Relaxed structures: Fm-3m Fe3Si(100) on I4/mcm W2B(001)

2 cells of Fe3Si(100) on 1 of W2B(001), with [010] along [010]; the film is strained by −1.2% and −1.2% in the plane and +1.3% along its normal. The learned potential PET-MAD placed the film on the substrate, for up to three pairs of terminations. DFT then relaxed up to 6 Å on each side of the interface, with the rest of the substrate held and the rest of the film rigid, and the same atoms of each slab alone.

The strained slab of Fm-3m Fe3Si(100) alone (30 Fe and 10 Si atoms), relaxed in r2SCAN+rVV10:
40
Lattice="5.5419 0 0 0 5.5419 0 0 0 25.92" pbc="T T F"
Fe 0.001 0.02 6.436
Fe 0.001 2.743 6.434
Fe 2.772 2.79 6.436
Fe 2.772 5.514 6.434
Fe 1.39 1.382 7.966
Si 4.148 1.382 8.001
Si 1.377 4.153 8.001
Fe 4.161 4.153 7.966
Fe 0.001 2.766 9.395
Fe 2.772 2.769 9.394
Fe 0.001 5.54 9.394
Fe 2.772 5.537 9.395
Si 1.386 1.382 10.828
Fe 4.156 1.382 10.824
Fe 1.385 4.153 10.824
Si 4.157 4.153 10.828
Fe 2.77 2.768 12.25
Fe 5.541 2.768 12.25
Fe 2.77 5.538 12.25
Fe 5.541 5.538 12.25
Fe 1.385 1.382 13.67
Si 4.156 1.382 13.67
Si 1.385 4.153 13.67
Fe 4.156 4.153 13.67
Fe 2.77 2.768 15.091
Fe 5.541 2.768 15.091
Fe 2.77 5.538 15.091
Fe 5.541 5.538 15.091
Si 1.385 1.382 16.511
Fe 4.156 1.382 16.511
Fe 1.385 4.153 16.511
Si 4.156 4.153 16.511
Fe 2.77 2.768 17.932
Fe 5.541 2.768 17.932
Fe 2.77 5.538 17.932
Fe 5.541 5.538 17.932
Fe 1.385 1.382 19.352
Si 4.156 1.382 19.352
Si 1.385 4.153 19.352
Fe 4.156 4.153 19.352

The interface (10 B, 30 Fe, 10 Si and 20 W atoms), relaxed in r2SCAN+rVV10:
70
Lattice="5.5419 0 0 0 5.5419 0 0 0 38.4" pbc="T T F"
W 3.825 0.873 6.946
W 0.876 1.709 6.94
W 4.668 3.824 6.947
W 1.712 4.669 6.94
B 2.767 2.77 7.787
B 0 5.54 8.219
W 1.85 0.987 9.242
W 4.555 1.849 9.246
W 0.987 3.691 9.244
W 3.693 4.556 9.247
B 0.001 5.54 10.377
B 2.772 2.77 10.537
W 3.714 0.943 11.632
W 0.943 1.828 11.632
W 4.599 3.714 11.632
W 1.828 4.599 11.632
B 2.771 2.771 12.783
B 0 0 12.878
W 1.842 0.955 14.007
W 4.587 1.843 14.007
W 0.955 3.7 14.007
W 3.699 4.587 14.007
B 0 0 15.128
B 2.771 2.771 15.248
W 3.717 0.922 16.371
W 0.922 1.825 16.371
W 4.62 3.717 16.371
W 1.825 4.62 16.371
B 2.771 2.771 17.536
B 0 0 17.617
Fe 1.803 0.981 18.514
Fe 4.561 1.803 18.514
Fe 0.981 3.739 18.514
Fe 3.739 4.561 18.514
Fe 0 0.001 20.082
Fe 2.771 2.772 20.086
Si 2.771 0.001 20.35
Si 5.541 2.772 20.35
Fe 1.399 1.372 21.598
Fe 4.171 1.4 21.598
Fe 1.371 4.144 21.598
Fe 4.143 4.172 21.598
Si 0 0.001 23.023
Fe 2.771 0.001 23.039
Fe 0 2.772 23.039
Si 2.771 2.772 23.02
Fe 1.386 1.386 24.466
Fe 4.157 1.386 24.466
Fe 1.386 4.157 24.466
Fe 4.157 4.157 24.466
Fe 0 0.001 25.886
Si 2.771 0.001 25.886
Si 0 2.772 25.886
Fe 2.771 2.772 25.886
Fe 1.386 1.386 27.307
Fe 4.157 1.386 27.307
Fe 1.386 4.157 27.307
Fe 4.157 4.157 27.307
Si 0 0.001 28.727
Fe 2.771 0.001 28.727
Fe 0 2.772 28.727
Si 2.771 2.772 28.727
Fe 1.386 1.386 30.148
Fe 4.157 1.386 30.148
Fe 1.386 4.157 30.148
Fe 4.157 4.157 30.148
Fe 0 0.001 31.568
Si 2.771 0.001 31.568
Si 0 2.772 31.568
Fe 2.771 2.772 31.568

The slab of I4/mcm W2B(001) alone (10 B and 20 W atoms), relaxed in r2SCAN+rVV10:
30
Lattice="5.5419 0 0 0 5.5419 0 0 0 24" pbc="T T F"
W 3.825 0.873 6.925
W 0.876 1.709 6.919
W 4.668 3.824 6.926
W 1.712 4.669 6.919
B 2.767 2.77 7.766
B 0 5.54 8.198
W 1.85 0.987 9.222
W 4.555 1.849 9.225
W 0.987 3.691 9.223
W 3.693 4.556 9.226
B 0.001 5.54 10.356
B 2.772 2.77 10.516
W 3.714 0.943 11.611
W 0.943 1.828 11.611
W 4.599 3.714 11.611
W 1.828 4.599 11.611
B 2.771 2.771 12.748
B 0 0 12.803
W 1.817 0.961 13.995
W 4.582 1.817 13.995
W 0.96 3.725 13.995
W 3.725 4.582 13.995
B 0 0 15.141
B 2.771 2.771 15.17
W 3.73 0.957 16.354
W 0.957 1.812 16.354
W 4.585 3.73 16.354
W 1.812 4.585 16.354
B 0 0.001 17.099
B 2.771 2.771 17.1
